Relaxed crystal structures

BiMgNbO6 (P-421m), relaxed in r2SCAN:
{"group": "P-42_1m", "cell": {"a": 4.788, "c": 9.509}, "sites": [["Mg", "2c", 0, 0.5, 0.7443], ["Bi", "2c", 0, 0.5, 0.0879], ["Nb", "2c", 0, 0.5, 0.426], ["O", "4e", 0.3081, 0.8081, 0.7371], ["O", "4e", 0.3081, 0.8081, 0.0873], ["O", "4e", 0.2987, 0.7987, 0.4298]]}

Tl3Mg2Nb3O14 (R-3m), relaxed in r2SCAN:
{"group": "R-3m", "cell": {"a": 7.289, "c": 17.988}, "sites": [["Mg", "3a", 0, 0, 0], ["Mg", "3b", 0, 0, 0.5], ["Tl", "9e", 0.5, 0, 0], ["Nb", "9d", 0.5, 0, 0.5], ["O", "6c", 0, 0, 0.3884], ["O", "18h", 0.5341, 0.4659, 0.1592], ["O", "18h", 0.1561, 0.8439, 0.9454]]}

Pb2MgNb2O10 (P42/mnm), relaxed in r2SCAN:
{"group": "P4_2/mnm", "cell": {"a": 4.816, "c": 16.081}, "sites": [["Mg", "2a", 0, 0, 0], ["Pb", "4e", 0, 0, 0.1939], ["Nb", "4e", 0, 0, 0.4062], ["O", "4f", 0.3124, 0.3124, 0], ["O", "8j", 0.3137, 0.3137, 0.1936], ["O", "8j", 0.2896, 0.2896, 0.4056]]}

Pb2MgNb2O10 (P21), relaxed in r2SCAN:
{"group": "P2_1", "cell": {"a": 4.817, "b": 4.817, "c": 16.132, "beta": 89.98}, "sites": [["Pb", "2a", 0.7468, 0.5, 0.054], ["Nb", "2a", 0.7704, 0.4738, 0.2661], ["Nb", "2a", 0.7493, 0.5384, 0.4555], ["Mg", "2a", 0.7448, 0.496, 0.6436], ["Pb", "2a", 0.7436, 0.4859, 0.8354], ["O", "2a", 0.0631, 0.799, 0.0541], ["O", "2a", 0.4465, 0.1845, 0.0557], ["O", "2a", 0.0443, 0.7836, 0.265], ["O", "2a", 0.4646, 0.2047, 0.2644], ["O", "2a", 0.0511, 0.7993, 0.4578], ["O", "2a", 0.4533, 0.1999, 0.4578], ["O", "2a", 0.0572, 0.8078, 0.6408], ["O", "2a", 0.4325, 0.1851, 0.6412], ["O", "2a", 0.0565, 0.8056, 0.8339], ["O", "2a", 0.4293, 0.1801, 0.8343]]}

Pb4BiMg2Nb3O20 (Amm2), relaxed in r2SCAN:
{"group": "Amm2", "cell": {"a": 16.391, "b": 6.781, "c": 6.896}, "sites": [["Pb", "4c", 0.1081, 0, 0], ["Pb", "4c", 0.2163, 0, 0.4964], ["Bi", "2a", 0, 0, 0.4995], ["Mg", "4c", 0.4109, 0, 0.4991], ["Nb", "2b", 0.5, 0, 0.0119], ["Nb", "4c", 0.3174, 0, 0.9903], ["O", "2a", 0, 0, 0.1954], ["O", "2a", 0, 0, 0.8036], ["O", "4c", 0.2123, 0, 0.1865], ["O", "4c", 0.2128, 0, 0.8093], ["O", "4c", 0.4019, 0, 0.1854], ["O", "4c", 0.4029, 0, 0.8103], ["O", "4e", 0.5, 0.216, 0.4966], ["O", "8f", 0.1025, 0.1891, 0.4987], ["O", "8f", 0.3117, 0.2093, 0.498]]}

Pb4BiMg2Nb3O20 (Cm), relaxed in r2SCAN:
{"group": "Cm", "cell": {"a": 6.853, "b": 6.819, "c": 16.297, "beta": 90}, "sites": [["Pb", "2a", 0, 0, 0], ["Pb", "2a", 0.005, 0, 0.2162], ["Pb", "2a", 0.492, 0, 0.3256], ["Pb", "2a", 0.5017, 0, 0.1101], ["Bi", "2a", 0.5009, 0, 0.8954], ["Mg", "2a", 0.0045, 0, 0.8002], ["Mg", "2a", 0.4977, 0, 0.515], ["Nb", "2a", 0.0263, 0, 0.6138], ["Nb", "2a", 0.5275, 0, 0.6997], ["Nb", "2a", 0.9774, 0, 0.4258], ["O", "2a", 0.1827, 0, 0.3259], ["O", "2a", 0.1859, 0, 0.5168], ["O", "2a", 0.1938, 0, 0.1076], ["O", "2a", 0.1985, 0, 0.8964], ["O", "2a", 0.2053, 0, 0.6984], ["O", "2a", 0.8049, 0, 0.8959], ["O", "2a", 0.8063, 0, 0.6981], ["O", "2a", 0.8084, 0, 0.3265], ["O", "2a", 0.8094, 0, 0.109], ["O", "2a", 0.8095, 0, 0.5168], ["O", "4b", 0.002, 0.2978, 0.6158], ["O", "4b", 0.0029, 0.3104, 0.0006], ["O", "4b", 0.0045, 0.3082, 0.7933], ["O", "4b", 0.4961, 0.1922, 0.2169], ["O", "4b", 0.4973, 0.2102, 0.4242]]}

Pb4Mg2Nb3SbO20 (Amm2), relaxed in r2SCAN:
{"group": "Amm2", "cell": {"a": 16.243, "b": 6.76, "c": 6.85}, "sites": [["Pb", "4c", 0.1041, 0, 0], ["Pb", "4c", 0.2119, 0, 0.4975], ["Sb", "2a", 0, 0, 0.4997], ["Mg", "4c", 0.4098, 0, 0.4998], ["Nb", "2b", 0.5, 0, 0.0113], ["Nb", "4c", 0.3159, 0, 0.9925], ["O", "2a", 0, 0, 0.2073], ["O", "2a", 0, 0, 0.7924], ["O", "4c", 0.2083, 0, 0.1871], ["O", "4c", 0.2087, 0, 0.8101], ["O", "4c", 0.4005, 0, 0.1872], ["O", "4c", 0.4015, 0, 0.8103], ["O", "4e", 0.5, 0.2162, 0.4974], ["O", "8f", 0.0948, 0.1856, 0.4996], ["O", "8f", 0.3083, 0.2092, 0.4987]]}

TlMgHgNbO6 (R3), relaxed in r2SCAN:
{"group": "R3", "cell": {"a": 5.482, "c": 14.117}, "sites": [["Nb", "3a", 0, 0, 0.995], ["Mg", "3a", 0, 0, 0.4942], ["Hg", "3a", 0, 0, 0.2438], ["Tl", "3a", 0, 0, 0.7718], ["O", "9b", 0.05, 0.3245, 0.0714], ["O", "9b", 0.6468, 0.9203, 0.5715]]}

Pb3Mg2Nb4O18 (P21), relaxed in r2SCAN:
{"group": "P2_1", "cell": {"a": 4.803, "b": 4.804, "c": 28.843, "beta": 90.12}, "sites": [["Pb", "2a", 0.7492, 0.5, 0.0309], ["Pb", "2a", 0.7591, 0.5094, 0.1537], ["Mg", "2a", 0.7582, 0.4998, 0.2614], ["Nb", "2a", 0.7601, 0.4541, 0.3672], ["Nb", "2a", 0.7465, 0.5533, 0.4742], ["Mg", "2a", 0.7478, 0.5029, 0.579], ["Nb", "2a", 0.7448, 0.4555, 0.6835], ["Nb", "2a", 0.7263, 0.5221, 0.7893], ["Pb", "2a", 0.7529, 0.497, 0.9082], ["O", "2a", 0.0588, 0.8061, 0.0303], ["O", "2a", 0.4422, 0.1918, 0.031], ["O", "2a", 0.072, 0.8168, 0.1544], ["O", "2a", 0.4449, 0.1911, 0.1546], ["O", "2a", 0.0705, 0.8107, 0.2625], ["O", "2a", 0.446, 0.1885, 0.263], ["O", "2a", 0.0517, 0.7975, 0.3656], ["O", "2a", 0.4537, 0.1973, 0.3655], ["O", "2a", 0.0508, 0.8077, 0.4761], ["O", "2a", 0.4529, 0.2072, 0.476], ["O", "2a", 0.0603, 0.8135, 0.5791], ["O", "2a", 0.4355, 0.1923, 0.5792], ["O", "2a", 0.0421, 0.797, 0.6821], ["O", "2a", 0.4443, 0.1972, 0.682], ["O", "2a", 0.0336, 0.7913, 0.7903], ["O", "2a", 0.4534, 0.2121, 0.79], ["O", "2a", 0.053, 0.8126, 0.9077], ["O", "2a", 0.4361, 0.1977, 0.9078]]}

Pb4Mg2Nb3SbO20 (Cm), relaxed in r2SCAN:
{"group": "Cm", "cell": {"a": 6.812, "b": 6.808, "c": 16.135, "beta": 90.01}, "sites": [["Pb", "2a", 0, 0, 0], ["Pb", "2a", 0.0041, 0, 0.781], ["Pb", "2a", 0.4924, 0, 0.6705], ["Pb", "2a", 0.5013, 0, 0.889], ["Mg", "2a", 0.0035, 0, 0.1919], ["Mg", "2a", 0.4975, 0, 0.4784], ["Nb", "2a", 0.0234, 0, 0.379], ["Nb", "2a", 0.5234, 0, 0.2909], ["Nb", "2a", 0.9786, 0, 0.5687], ["Sb", "2a", 0.5006, 0, 0.0989], ["O", "2a", 0.1825, 0, 0.67], ["O", "2a", 0.1862, 0, 0.477], ["O", "2a", 0.1928, 0, 0.891], ["O", "2a", 0.2043, 0, 0.2933], ["O", "2a", 0.21, 0, 0.0996], ["O", "2a", 0.7928, 0, 0.1], ["O", "2a", 0.8047, 0, 0.2938], ["O", "2a", 0.8085, 0, 0.4767], ["O", "2a", 0.8085, 0, 0.6695], ["O", "2a", 0.8095, 0, 0.8898], ["O", "4b", 0.0009, 0.2976, 0.3761], ["O", "4b", 0.0019, 0.314, 0.0013], ["O", "4b", 0.0032, 0.3127, 0.1943], ["O", "4b", 0.496, 0.1921, 0.7807], ["O", "4b", 0.4971, 0.2103, 0.5706]]}

Pb4Mg2Nb3SbO20 (Pc), relaxed in r2SCAN:
{"group": "Pc", "cell": {"a": 24.338, "b": 5.78, "c": 5.199, "beta": 90.34}, "sites": [["Pb", "2a", 0.053, 0.1964, 0.25], ["Pb", "2a", 0.1605, 0.7006, 0.2499], ["Pb", "2a", 0.269, 0.1994, 0.2519], ["Pb", "2a", 0.3769, 0.6957, 0.2574], ["Sb", "2a", 0.4819, 0.1642, 0.2305], ["Mg", "2a", 0.5711, 0.6491, 0.2182], ["Nb", "2a", 0.6631, 0.175, 0.2173], ["Nb", "2a", 0.7664, 0.6758, 0.219], ["Mg", "2a", 0.8566, 0.1574, 0.2257], ["Nb", "2a", 0.9481, 0.676, 0.2311], ["O", "2a", 0.1107, 0.4179, 0.4352], ["O", "2a", 0.105, 0.0762, 0.9446], ["O", "2a", 0.2118, 0.4163, 0.0629], ["O", "2a", 0.2192, 0.0856, 0.5662], ["O", "2a", 0.3264, 0.4191, 0.4476], ["O", "2a", 0.3199, 0.0824, 0.9403], ["O", "2a", 0.4242, 0.3795, 0.0982], ["O", "2a", 0.4328, 0.0868, 0.543], ["O", "2a", 0.5267, 0.3856, 0.3898], ["O", "2a", 0.519, 0.1113, 0.8973], ["O", "2a", 0.6175, 0.3776, 0.0603], ["O", "2a", 0.627, 0.1087, 0.5358], ["O", "2a", 0.7188, 0.3697, 0.3832], ["O", "2a", 0.7118, 0.1307, 0.8841], ["O", "2a", 0.8038, 0.3927, 0.0375], ["O", "2a", 0.8126, 0.1208, 0.5667], ["O", "2a", 0.9127, 0.3876, 0.4036], ["O", "2a", 0.9032, 0.1204, 0.8899], ["O", "2a", 0.9983, 0.4042, 0.0371], ["O", "2a", 0.0062, 0.1198, 0.5965]]}
